Relaxed structures: Cu(111) on N-ended Ta2N(0001) (ε-Fe2N structure)

The metal film is strained to fit the substrate, and the learned potential PET-MAD placed it. DFT then relaxed the substrate's upper half and the film's two nearest planes, with the rest of the film rigid.

The interface (52 Cu, 18 N and 36 Ta atoms), relaxed in r2SCAN+rVV10:
106
Lattice="-7.9184 -4.5717 0 0 -9.1434 0 0 0 27.1948" pbc="T T F"
Ta -6.196 -10.738 5.5
Ta -3.436 -9.144 5.504
Ta -6.197 -7.548 5.501
Ta -0.918 -7.548 5.501
Ta -3.557 -6.166 5.5
Ta -6.075 -4.572 5.504
Ta -0.796 -4.572 5.504
Ta -3.558 -2.977 5.501
Ta -0.917 -1.594 5.5
N -5.278 -9.143 6.625
N -2.639 -4.572 6.625
N 0.001 0 6.625
Ta -7.045 -12.202 7.87
Ta -4.405 -10.657 7.87
Ta -7.027 -9.143 7.868
Ta -1.748 -9.143 7.868
Ta -4.405 -7.63 7.87
Ta -7.045 -6.085 7.87
Ta -1.766 -6.085 7.87
Ta -4.387 -4.572 7.868
Ta -1.766 -3.058 7.87
N -2.639 -7.62 9.115
N -5.279 -6.096 9.115
N 0 -6.096 9.115
N -5.279 -3.048 9.115
N 0 -3.048 9.115
N -2.639 -1.524 9.115
Ta -6.164 -10.673 10.363
Ta -3.511 -9.14 10.364
Ta -6.162 -7.612 10.367
Ta -0.888 -7.613 10.364
Ta -3.522 -6.107 10.367
Ta -6.154 -4.573 10.362
Ta -0.873 -4.575 10.368
Ta -3.522 -3.043 10.364
Ta -0.887 -1.53 10.364
N -5.276 -9.141 11.541
N -0.007 -9.142 11.54
N -2.64 -4.581 11.543
Ta -7.042 -12.17 12.771
Ta -4.379 -10.682 12.768
Ta -7.049 -9.141 12.783
Ta -1.776 -9.137 12.785
Ta -4.387 -7.615 12.791
Ta -7.043 -6.112 12.778
Ta -1.763 -6.113 12.796
Ta -4.421 -4.588 12.773
Ta -1.75 -3.047 12.782
N -5.282 -3.05 13.717
N -7.911 -10.664 13.815
N -5.295 -6.097 13.8
N -0.001 -3.053 13.843
N -2.638 -1.534 13.796
N -2.64 -7.628 13.928
Cu -5.769 -9.723 15.401
Cu -6.458 -7.328 15.379
Cu -7.195 -4.79 15.406
Cu -0.411 -4.536 15.386
Cu -2.832 -3.932 15.389
Cu -1.004 -2.031 15.4
Cu -4.019 -8.06 15.546
Cu -7.686 -11.504 15.563
Cu -3.405 -10.522 15.567
Cu -1.594 -8.69 15.556
Cu -2.267 -6.287 15.557
Cu -4.701 -5.568 15.566
Cu -5.262 -3.098 15.592
Cu -6.697 -12.605 17.536
Cu -4.854 -10.826 17.536
Cu -7.269 -10.113 17.512
Cu -5.482 -8.354 17.499
Cu -7.903 -7.681 17.473
Cu -6.113 -5.912 17.511
Cu -1.785 -4.865 17.5
Cu -4.238 -4.169 17.534
Cu -2.411 -2.438 17.511
Cu -0.609 -0.671 17.506
Cu -3.026 -9.089 17.569
Cu -1.199 -7.318 17.572
Cu -3.651 -6.623 17.57
Cu -6.278 -11.195 19.569
Cu -2.014 -10.14 19.569
Cu -4.451 -9.437 19.569
Cu -6.887 -8.733 19.569
Cu -0.187 -8.382 19.569
Cu -2.624 -7.678 19.569
Cu -5.06 -6.975 19.569
Cu -7.496 -6.272 19.569
Cu -0.796 -5.92 19.569
Cu -3.233 -5.217 19.569
Cu -5.669 -4.513 19.569
Cu -1.405 -3.458 19.569
Cu -3.842 -2.755 19.569
Cu -7.699 -11.547 21.625
Cu -3.436 -10.492 21.625
Cu -5.872 -9.788 21.625
Cu -1.608 -8.733 21.625
Cu -4.045 -8.03 21.625
Cu -6.481 -7.327 21.625
Cu -2.218 -6.272 21.625
Cu -4.654 -5.568 21.625
Cu -7.09 -4.865 21.625
Cu -0.39 -4.513 21.625
Cu -2.827 -3.81 21.625
Cu -5.263 -3.107 21.625
Cu -0.999 -2.052 21.625

The substrate's slab alone (18 N and 36 Ta atoms), relaxed in r2SCAN+rVV10:
54
Lattice="-7.9184 -4.5717 0 0 -9.1434 0 0 0 27.1948" pbc="T T F"
Ta -6.196 -10.738 5.5
Ta -3.436 -9.144 5.504
Ta -6.197 -7.548 5.501
Ta -0.918 -7.548 5.501
Ta -3.557 -6.166 5.5
Ta -6.075 -4.572 5.504
Ta -0.796 -4.572 5.504
Ta -3.558 -2.977 5.501
Ta -0.917 -1.594 5.5
N -5.278 -9.143 6.625
N -2.639 -4.572 6.625
N 0.001 0 6.625
Ta -7.045 -12.202 7.87
Ta -4.405 -10.657 7.87
Ta -7.027 -9.143 7.868
Ta -1.748 -9.143 7.868
Ta -4.405 -7.63 7.87
Ta -7.045 -6.085 7.87
Ta -1.766 -6.085 7.87
Ta -4.387 -4.572 7.868
Ta -1.766 -3.058 7.87
N -2.639 -7.62 9.115
N -5.279 -6.096 9.115
N 0 -6.096 9.115
N -5.279 -3.048 9.115
N 0 -3.048 9.115
N -2.639 -1.524 9.115
Ta -6.164 -10.675 10.377
Ta -3.51 -9.143 10.377
Ta -6.164 -7.612 10.377
Ta -0.885 -7.612 10.377
Ta -3.524 -6.103 10.377
Ta -6.149 -4.572 10.377
Ta -0.87 -4.572 10.377
Ta -3.524 -3.04 10.377
Ta -0.885 -1.532 10.377
N -5.279 -9.144 11.552
N -2.64 -4.572 11.552
N 0 0 11.552
Ta -7.016 -12.153 12.804
Ta -4.377 -10.707 12.804
Ta -7.085 -9.143 12.804
Ta -1.806 -9.143 12.804
Ta -4.377 -7.581 12.804
Ta -7.016 -6.135 12.804
Ta -1.737 -6.135 12.804
Ta -4.446 -4.572 12.804
Ta -1.737 -3.009 12.804
N -2.64 -7.619 13.729
N -5.279 -6.096 13.728
N 0 -6.096 13.728
N -5.279 -3.048 13.729
N -0.001 -3.048 13.729
N -2.64 -1.524 13.728

The strained film alone (52 Cu atoms), relaxed in r2SCAN+rVV10:
52
Lattice="-7.9184 -4.5717 0 0 -9.1434 0 0 0 27.1948" pbc="T T F"
Cu -7.646 -11.711 16.048
Cu -3.382 -10.656 16.048
Cu -5.818 -9.952 16.048
Cu -1.555 -8.897 16.048
Cu -3.991 -8.194 16.048
Cu -6.427 -7.491 16.048
Cu -2.164 -6.436 16.048
Cu -4.6 -5.732 16.048
Cu -7.037 -5.029 16.048
Cu -0.336 -4.677 16.048
Cu -2.773 -3.974 16.048
Cu -5.209 -3.271 16.048
Cu -0.946 -2.216 16.048
Cu -6.631 -12.766 18.079
Cu -4.804 -11.007 18.079
Cu -7.24 -10.304 18.079
Cu -2.976 -9.249 18.079
Cu -5.413 -8.546 18.079
Cu -7.849 -7.842 18.079
Cu -1.149 -7.491 18.079
Cu -3.585 -6.787 18.079
Cu -6.022 -6.084 18.079
Cu -1.758 -5.029 18.079
Cu -4.195 -4.326 18.079
Cu -2.367 -2.567 18.079
Cu -0.54 -0.809 18.079
Cu -6.226 -11.359 20.12
Cu -4.399 -9.6 20.12
Cu -6.835 -8.897 20.12
Cu -0.135 -8.545 20.12
Cu -2.571 -7.842 20.12
Cu -5.008 -7.139 20.12
Cu -7.444 -6.435 20.12
Cu -0.744 -6.084 20.12
Cu -3.18 -5.38 20.12
Cu -5.617 -4.677 20.12
Cu -1.353 -3.622 20.12
Cu -3.789 -2.919 20.12
Cu -1.962 -1.16 20.12
Cu -7.647 -11.71 22.176
Cu -3.383 -10.655 22.176
Cu -5.82 -9.952 22.176
Cu -1.556 -8.897 22.176
Cu -3.993 -8.194 22.176
Cu -6.429 -7.49 22.176
Cu -2.165 -6.435 22.176
Cu -4.602 -5.732 22.176
Cu -7.038 -5.029 22.176
Cu -0.338 -4.677 22.176
Cu -2.774 -3.974 22.176
Cu -5.211 -3.27 22.176
Cu -0.947 -2.215 22.176
